Relaxed structures from a DFT study of SiH3N(C(CH3)(NCH3))(CH3) adsorbed on Ni/Si-terminated NiSi(010) (axes b < a < c)

They can include metastable forms and reference structures, such as a clean host or a free molecule. Learned potentials proposed many of the starting structures, and made any amorphous part.

A slab (C4H12N2Ni40Si41), relaxed in rev-vdW-DF2 with the first 32 atoms held:
99
Lattice="11.2008 0 0 -5.6004 10.3126 0 0 0 25" pbc="T T F"
Ni 1.742 0.04 6
Ni 7.342 0.04 6
Si -0.473 0.931 6
Si 5.128 0.931 6
Ni 1.058 2.618 6
Ni 6.659 2.618 6
Si 3.273 3.509 6
Si 8.873 3.509 6
Ni 1.742 5.196 6
Ni 7.343 5.196 6
Si -0.473 6.087 6
Si 5.128 6.087 6
Ni 1.058 7.774 6
Ni 6.659 7.774 6
Si -2.328 8.666 6
Si 3.273 8.666 6
Si 2.328 1.647 7.682
Si 7.928 1.647 7.682
Ni -1.058 2.538 7.682
Ni 4.542 2.538 7.682
Si 0.473 4.225 7.682
Si 6.073 4.225 7.682
Ni -1.742 5.117 7.682
Ni 3.858 5.117 7.682
Si -3.273 6.803 7.682
Si 2.328 6.803 7.682
Ni -1.058 7.695 7.682
Ni 4.542 7.695 7.682
Si 0.473 9.382 7.682
Si 6.073 9.382 7.682
Ni -1.742 10.273 7.682
Ni 3.858 10.273 7.682
Ni 1.729 0.062 9.322
Ni 7.346 0.076 9.345
Si 5.16 0.964 9.324
Si 5.169 6.064 9.328
Ni 6.665 7.788 9.331
Si -2.358 8.657 9.313
Si 3.247 8.713 9.324
Si -0.501 0.964 9.38
Ni 1.048 2.632 9.353
Ni 6.678 2.632 9.372
Si 3.279 3.505 9.361
Si 8.895 3.501 9.399
Ni 1.737 5.189 9.369
Ni 7.36 5.184 9.403
Si -0.478 6.082 9.37
Ni 1.05 7.793 9.371
Ni 4.572 7.72 10.882
Ni -1.757 10.27 10.891
Si 2.329 1.638 11.014
Ni 3.888 5.112 11.002
Si -3.258 6.839 11.031
Si 2.396 6.813 10.981
Ni -1.077 7.732 11.02
Si -5.101 9.405 11.019
Si 0.456 9.434 11.031
Si 7.889 1.615 11.125
Ni 4.541 2.502 11.074
Si 0.469 4.167 11.059
Si 6.042 4.162 11.068
Ni -1.733 5.129 11.116
Ni 3.87 10.282 11.082
Ni -1.126 2.543 11.174
Ni 1.808 5.237 12.529
Ni 7.225 5.303 12.509
Si -0.262 6.133 12.508
Ni 1.14 7.843 12.505
Ni 1.794 0.081 12.593
Ni 1.098 2.63 12.596
Ni 6.665 7.848 12.571
Si 3.313 8.574 12.65
Si 5.008 0.799 12.69
Si -0.334 0.889 12.67
Si 3.202 3.47 12.677
Si 5.093 6.187 12.669
Si -2.356 8.681 12.705
Ni 7.266 0.006 12.755
Ni 6.65 2.579 12.811
Si 8.729 3.622 12.754
H 1.982 10.029 14.274
H 6.562 2.889 14.396
N -1.932 3.793 14.536
Si 7.262 1.343 14.592
H -2.554 5.795 14.559
H -0.84 5.593 15.006
C -1.847 5.149 15.104
N 8.948 1.624 15.309
C 9.599 2.788 15.363
H 10.474 0.215 15.765
H 6.508 1.027 15.847
H 3.211 9.933 15.924
C 9.46 0.49 16.093
H 0.264 2.172 16.172
H 0.018 3.927 16.214
H -2.146 5.143 16.163
C -0.482 2.964 16.348
H 9.464 0.717 17.169
H -0.827 2.868 17.389

A slab (C4H12N2Ni40Si41), relaxed in rev-vdW-DF2 with the first 32 atoms held:
99
Lattice="11.2008 0 0 -5.6004 10.3126 0 0 0 25" pbc="T T F"
Ni 1.742 0.04 6
Ni 7.342 0.04 6
Si -0.473 0.931 6
Si 5.128 0.931 6
Ni 1.058 2.618 6
Ni 6.659 2.618 6
Si 3.273 3.509 6
Si 8.873 3.509 6
Ni 1.742 5.196 6
Ni 7.343 5.196 6
Si -0.473 6.087 6
Si 5.128 6.087 6
Ni 1.058 7.774 6
Ni 6.659 7.774 6
Si -2.328 8.666 6
Si 3.273 8.666 6
Si 2.328 1.647 7.682
Si 7.928 1.647 7.682
Ni -1.058 2.538 7.682
Ni 4.542 2.538 7.682
Si 0.473 4.225 7.682
Si 6.073 4.225 7.682
Ni -1.742 5.117 7.682
Ni 3.858 5.117 7.682
Si -3.273 6.803 7.682
Si 2.328 6.803 7.682
Ni -1.058 7.695 7.682
Ni 4.542 7.695 7.682
Si 0.473 9.382 7.682
Si 6.073 9.382 7.682
Ni -1.742 10.273 7.682
Ni 3.858 10.273 7.682
Si -0.424 0.93 9.319
Ni 6.627 2.617 9.333
Si 3.258 3.493 9.335
Si 8.831 3.529 9.309
Ni 1.749 5.201 9.334
Si 5.156 6.11 9.331
Si 3.255 8.664 9.341
Ni 1.773 0.04 9.355
Ni 7.32 0.044 9.363
Si 5.088 0.905 9.4
Ni 1.074 2.625 9.37
Ni 7.342 5.231 9.372
Si -0.47 6.123 9.352
Ni 1.05 7.79 9.366
Ni 6.685 7.803 9.373
Si -2.29 8.684 9.396
Ni -1.076 2.571 10.928
Ni 3.866 10.297 10.931
Si 7.95 1.69 10.99
Ni 4.516 2.533 11.031
Si 0.468 4.236 11.012
Si 6.074 4.183 11.014
Ni -1.733 5.138 10.988
Ni 3.873 5.09 10.957
Si 2.364 6.771 11.005
Ni 4.549 7.684 11.012
Si 6.056 9.406 11.039
Si 2.3 1.571 11.098
Si -3.278 6.842 11.1
Ni -1.095 7.705 11.138
Si 0.473 9.377 11.069
Ni -1.735 10.251 11.226
Ni 7.411 0.13 12.534
Ni 1.098 7.757 12.528
Si 10.633 0.999 12.63
Ni 1.004 2.646 12.551
Ni 6.749 2.694 12.596
Ni 1.764 5.211 12.575
Ni 7.346 5.213 12.552
Si 5.196 5.966 12.613
Si 3.182 8.659 12.582
Si 5.276 1.024 12.674
Si 3.175 3.463 12.655
Si 8.895 3.513 12.682
Si -0.376 5.996 12.652
Ni 6.578 7.821 12.707
Ni 1.605 0.036 12.81
Si -2.41 8.637 12.832
H 5.635 7.859 14.024
H 0.144 9.051 13.988
H 1.918 0.216 14.414
N -1.767 8.406 14.59
Si -4.734 9.209 14.557
C -0.342 8.614 14.875
H 0.187 7.684 15.13
H 5.401 9.73 15.464
C -2.476 7.952 15.643
N -3.781 8.199 15.745
H -0.217 9.349 15.689
H -1.091 6.434 16.258
H 5.541 7.745 16.548
H 6.68 6.386 16.587
C -1.766 7.172 16.716
C 6.59 7.475 16.719
H -1.154 7.838 17.344
H -2.466 6.645 17.368
H 6.845 7.75 17.752

A slab (C4H12N2Ni40Si41), relaxed in rev-vdW-DF2 with the first 32 atoms held:
99
Lattice="11.2008 0 0 -5.6004 10.3126 0 0 0 25" pbc="T T F"
Ni 1.742 0.04 6
Ni 7.342 0.04 6
Si -0.473 0.931 6
Si 5.128 0.931 6
Ni 1.058 2.618 6
Ni 6.659 2.618 6
Si 3.273 3.509 6
Si 8.873 3.509 6
Ni 1.742 5.196 6
Ni 7.343 5.196 6
Si -0.473 6.087 6
Si 5.128 6.087 6
Ni 1.058 7.774 6
Ni 6.659 7.774 6
Si -2.328 8.666 6
Si 3.273 8.666 6
Si 2.328 1.647 7.682
Si 7.928 1.647 7.682
Ni -1.058 2.538 7.682
Ni 4.542 2.538 7.682
Si 0.473 4.225 7.682
Si 6.073 4.225 7.682
Ni -1.742 5.117 7.682
Ni 3.858 5.117 7.682
Si -3.273 6.803 7.682
Si 2.328 6.803 7.682
Ni -1.058 7.695 7.682
Ni 4.542 7.695 7.682
Si 0.473 9.382 7.682
Si 6.073 9.382 7.682
Ni -1.742 10.273 7.682
Ni 3.858 10.273 7.682
Si 5.163 0.946 9.316
Si 3.261 3.499 9.329
Ni 1.743 5.196 9.331
Si -0.454 6.11 9.339
Si 5.154 6.106 9.331
Ni 6.645 7.798 9.338
Si -2.36 8.673 9.345
Ni 1.72 0.049 9.415
Ni 7.367 0.044 9.351
Si -0.473 0.93 9.35
Ni 1.043 2.623 9.368
Ni 6.672 2.627 9.356
Si 8.868 3.502 9.36
Ni 7.351 5.215 9.363
Ni 1.08 7.801 9.401
Si 3.287 8.651 9.355
Ni 3.883 5.095 10.948
Ni 3.884 0 10.97
Si 2.372 1.689 11.02
Ni 4.543 2.544 11.02
Si 0.43 4.221 11.013
Si 6.079 4.204 11.01
Ni -1.746 5.153 10.985
Si 2.36 6.747 11.022
Ni -1.091 7.725 10.999
Ni 3.885 10.241 11.03
Si 7.922 1.599 11.074
Ni -1.091 2.519 11.062
Si -3.295 6.856 11.065
Ni 4.545 7.66 11.078
Si 6.061 9.311 11.107
Si 0.466 9.45 11.052
Ni 1.01 7.78 12.435
Ni 1.751 0.115 12.503
Ni 1.091 2.675 12.543
Ni 1.729 5.196 12.548
Ni 7.336 5.238 12.539
Ni 6.67 2.678 12.593
Si 8.801 3.541 12.631
Si -0.417 6.052 12.642
Si 3.112 8.632 12.623
Si -2.39 8.717 12.61
Ni 7.375 0.08 12.734
Si -0.421 0.95 12.673
Si 5.229 0.925 12.657
Si 3.247 3.506 12.709
Si 5.183 5.957 12.658
Ni 6.628 7.776 12.844
N 9.914 0.758 14.198
H -4.075 7.511 14.255
N 3.659 8.702 14.404
C 3.162 10.25 14.355
Si 5.503 8.304 14.742
H 0.162 2.011 15.038
H 3.043 6.771 15.036
H 1.737 7.973 14.991
C 2.798 7.821 15.248
C -0.812 1.573 15.319
H 7.655 1.341 15.526
H 9.702 2.411 15.536
H 5.998 9.457 15.549
C 7.927 0.278 15.579
H 1.391 10.023 15.605
H 5.279 7.205 15.734
H 10.541 0.98 16.235
H 2.969 8.026 16.314
H 8.471 0.103 16.525

A slab (C4H12N2Ni40Si41), relaxed in rev-vdW-DF2 with the first 32 atoms held:
99
Lattice="11.2008 0 0 -5.6004 10.3126 0 0 0 25" pbc="T T F"
Ni 1.742 0.04 6
Ni 7.342 0.04 6
Si -0.473 0.931 6
Si 5.128 0.931 6
Ni 1.058 2.618 6
Ni 6.659 2.618 6
Si 3.273 3.509 6
Si 8.873 3.509 6
Ni 1.742 5.196 6
Ni 7.343 5.196 6
Si -0.473 6.087 6
Si 5.128 6.087 6
Ni 1.058 7.774 6
Ni 6.659 7.774 6
Si -2.328 8.666 6
Si 3.273 8.666 6
Si 2.328 1.647 7.682
Si 7.928 1.647 7.682
Ni -1.058 2.538 7.682
Ni 4.542 2.538 7.682
Si 0.473 4.225 7.682
Si 6.073 4.225 7.682
Ni -1.742 5.117 7.682
Ni 3.858 5.117 7.682
Si -3.273 6.803 7.682
Si 2.328 6.803 7.682
Ni -1.058 7.695 7.682
Ni 4.542 7.695 7.682
Si 0.473 9.382 7.682
Si 6.073 9.382 7.682
Ni -1.742 10.273 7.682
Ni 3.858 10.273 7.682
Ni 1.749 0.046 9.335
Si -0.467 0.966 9.348
Si 5.155 0.955 9.333
Si 3.255 3.507 9.343
Si 5.174 6.085 9.321
Ni 1.027 7.773 9.334
Si -2.345 8.652 9.333
Si 3.231 8.683 9.309
Ni 7.342 0.075 9.369
Ni 1.051 2.635 9.365
Ni 6.685 2.647 9.374
Si 8.91 3.529 9.393
Ni 1.719 5.199 9.368
Ni 7.372 5.197 9.356
Si -0.509 6.061 9.398
Ni 6.673 7.78 9.369
Ni 3.867 5.139 10.938
Ni 4.526 7.724 10.93
Si 2.358 1.618 11.013
Ni 4.545 2.529 11.016
Si 6.056 4.252 11.041
Si 2.353 6.848 10.991
Ni -1.087 7.696 11.025
Si 0.474 9.343 11.011
Si 6.069 9.387 11.011
Ni -1.728 10.249 10.962
Ni 3.867 10.292 10.978
Si 7.928 1.685 11.096
Ni -1.089 2.546 11.128
Si 0.477 4.212 11.082
Si -3.306 6.725 11.101
Ni -1.735 5.099 11.216
Ni 1.091 2.594 12.549
Ni 1.814 5.29 12.536
Ni 1.759 0.051 12.575
Ni 7.351 0.058 12.551
Si -0.383 0.833 12.645
Si 5.201 0.812 12.613
Si 3.173 3.499 12.59
Si -0.314 6.188 12.643
Si 5.031 6.151 12.642
Ni 6.601 7.799 12.557
Ni 1.154 7.858 12.594
Ni 6.586 2.666 12.698
Si -2.429 8.619 12.654
Si 3.302 8.673 12.685
Si 8.802 3.489 12.814
Ni 7.203 5.19 12.819
H 5.629 2.707 14.005
H -0.088 4.515 14.435
H 7.525 5.346 14.435
H 0.352 2.782 14.537
N -1.758 3.252 14.563
Si 6.484 4.029 14.57
C -0.364 3.557 14.897
H 5.439 4.526 15.514
C 8.736 2.683 15.565
N 7.441 2.948 15.704
H -0.237 3.669 15.983
H -0.783 1.483 16.181
H 6.55 1.101 16.269
H 8.828 0.775 16.502
C 9.4 1.715 16.505
C 6.626 2.143 16.621
H 5.616 2.567 16.655
H 9.421 2.086 17.541
H 7.041 2.156 17.639

A slab (C4H12N2Ni40Si41), relaxed in rev-vdW-DF2 with the first 32 atoms held:
99
Lattice="11.2008 0 0 -5.6004 10.3126 0 0 0 25" pbc="T T F"
Ni 1.742 0.04 6
Ni 7.342 0.04 6
Si -0.473 0.931 6
Si 5.128 0.931 6
Ni 1.058 2.618 6
Ni 6.659 2.618 6
Si 3.273 3.509 6
Si 8.873 3.509 6
Ni 1.742 5.196 6
Ni 7.343 5.196 6
Si -0.473 6.087 6
Si 5.128 6.087 6
Ni 1.058 7.774 6
Ni 6.659 7.774 6
Si -2.328 8.666 6
Si 3.273 8.666 6
Si 2.328 1.647 7.682
Si 7.928 1.647 7.682
Ni -1.058 2.538 7.682
Ni 4.542 2.538 7.682
Si 0.473 4.225 7.682
Si 6.073 4.225 7.682
Ni -1.742 5.117 7.682
Ni 3.858 5.117 7.682
Si -3.273 6.803 7.682
Si 2.328 6.803 7.682
Ni -1.058 7.695 7.682
Ni 4.542 7.695 7.682
Si 0.473 9.382 7.682
Si 6.073 9.382 7.682
Ni -1.742 10.273 7.682
Ni 3.858 10.273 7.682
Ni 1.755 0.046 9.341
Si 5.141 0.922 9.343
Si -0.432 0.955 9.315
Ni 6.644 2.628 9.341
Si 8.84 3.501 9.325
Si -0.433 6.115 9.323
Ni 7.349 0.035 9.367
Ni 1.069 2.653 9.371
Si 3.272 3.542 9.354
Ni 1.754 5.216 9.356
Ni 7.317 5.205 9.381
Si 5.1 6.094 9.379
Ni 1.069 7.791 9.354
Ni 6.649 7.781 9.364
Si 3.272 8.633 9.374
Si -2.309 8.679 9.357
Ni -1.728 5.116 10.902
Ni 3.872 10.31 10.94
Si 2.318 1.604 11.03
Si 7.944 1.672 11.009
Ni 4.526 2.532 10.993
Ni -1.074 2.553 11.001
Si -3.213 6.838 10.987
Si 6.04 9.38 11.014
Ni -1.711 10.281 11.039
Si 6.038 4.213 11.051
Si 0.467 4.265 11.066
Ni 3.865 5.111 11.133
Si 2.29 6.753 11.09
Ni -1.033 7.696 11.056
Ni 4.51 7.661 11.118
Si 0.477 9.368 11.066
Ni 1.013 2.624 12.547
Ni 7.392 5.254 12.468
Ni 6.7 7.82 12.518
Ni 1.703 0.048 12.573
Ni 7.344 0.123 12.56
Ni 6.697 2.666 12.569
Si 3.125 3.415 12.599
Si 3.196 8.757 12.556
Si -0.443 0.883 12.67
Si 5.198 0.957 12.681
Si 8.845 3.517 12.666
Si -0.569 6.009 12.692
Ni 1.051 7.766 12.73
Si -2.394 8.661 12.691
Ni 1.669 5.213 12.798
Si 5.24 6.097 12.754
H 2.342 5.182 14.28
H 0.807 8.098 14.282
H 5.502 3.876 14.634
N 4.856 5.873 14.596
Si 1.733 6.685 14.569
C 5.666 4.798 15.213
H 6.747 5.013 15.198
N 3.279 7.485 15.229
C 4.442 6.846 15.433
H 2.105 9.185 15.597
H 1.023 6.399 15.857
H 3.828 9.421 15.93
C 3 8.704 16.01
H 5.326 4.614 16.243
H 5.667 8.321 16.328
C 5.327 7.296 16.56
H 6.218 6.672 16.651
H 2.817 8.465 17.07
H 4.802 7.335 17.526
